Relaxed structures: Al0.5Ga0.5As/GaAs0.875Sb0.125 on GaAs(001)

Each layer is strained to the substrate's lattice, and an alloy is one quasirandom cell.

A superlattice of the two layers (Al12As45Ga36Sb3), relaxed in r2SCAN:
96
Lattice="7.9917 0 0 0 7.9917 0 0 0 34.2741" pbc="T T T"
Ga 0.001 4.008 0.693
Ga 3.996 3.998 0.678
Al 0.026 7.975 0.739
Ga 3.968 7.99 0.718
As 2.003 4 2.113
As 5.99 3.997 2.107
As 5.989 7.99 2.114
As 2.001 7.987 2.165
Al 2 2.01 3.543
Al 5.99 1.999 3.531
Al 2.003 5.98 3.548
Ga 5.986 5.991 3.533
As 3.999 2 4.955
As 7.988 2 4.951
As 3.997 5.992 4.964
As 7.989 5.991 4.953
Al 3.997 0.001 6.376
Al 7.99 -0.001 6.369
Ga 4 3.996 6.378
Al 7.989 3.997 6.366
As 1.996 0.002 7.787
As 5.995 0.001 7.786
As 1.995 3.993 7.786
As 5.998 3.994 7.786
Al 1.997 1.999 9.206
Ga 5.992 2.002 9.205
Ga 1.998 5.99 9.203
Ga 5.992 5.989 9.2
As 3.997 2.003 10.618
As 7.989 2.001 10.62
As 3.999 5.99 10.618
As 7.987 5.991 10.617
Ga 4.008 0 12.025
Ga 3.999 3.997 12.044
Ga 7.989 3.998 12.04
Al 7.977 7.991 12.023
As 1.993 0.003 13.41
As 5.995 0.002 13.461
As 1.997 3.995 13.463
As 5.994 3.993 13.47
Al 1.997 1.972 14.847
Al 1.998 6.022 14.837
Al 5.992 1.994 14.889
Ga 5.992 5.995 14.885
As 0.018 1.975 16.28
As 3.975 1.976 16.279
As 0.022 6.019 16.278
As 3.972 6.018 16.273
Ga 3.904 4.002 17.647
Ga 0.084 3.999 17.654
Ga 0.002 7.99 17.746
Ga 3.993 7.988 17.739
As 5.99 -0.001 19.17
As 1.999 4.002 19.156
Sb 5.986 4.006 19.156
As 2.002 7.987 19.166
Ga 2.007 1.997 20.577
Ga 1.999 5.996 20.597
Ga 5.982 1.92 20.657
Ga 5.993 6.082 20.677
As 0.016 1.984 22.005
As 3.978 1.985 22.051
As 0.017 6.009 22.052
As 3.979 6.009 22.059
Ga 0.015 0.026 23.448
Ga 0.001 3.972 23.428
Ga 3.983 0.002 23.484
Ga 3.997 3.995 23.466
As 1.981 0.023 24.871
As 6.013 0.018 24.873
As 1.981 3.976 24.872
As 6.014 3.976 24.872
Ga 1.92 6.009 26.233
Ga 1.994 1.984 26.32
Ga 5.998 1.997 26.337
Ga 6.086 5.992 26.257
As 0.022 6.013 27.745
As 0.014 1.983 27.752
As 3.981 1.97 27.756
Sb 3.988 6.002 27.76
Ga 0.076 3.996 29.133
Ga 0.004 0.005 29.215
Ga 3.897 3.892 29.225
Ga 3.998 0.082 29.305
As 1.979 0.019 30.682
As 6.018 0.025 30.691
As 1.966 3.975 30.68
Sb 6.006 3.98 30.686
Ga 1.971 1.994 32.127
Ga 1.998 5.996 32.089
Ga 6.025 1.916 32.216
Ga 5.994 6.085 32.172
As 3.976 6.014 33.549
As 0.025 1.974 33.61
As 3.978 1.979 33.555
As 0.022 6.014 33.554
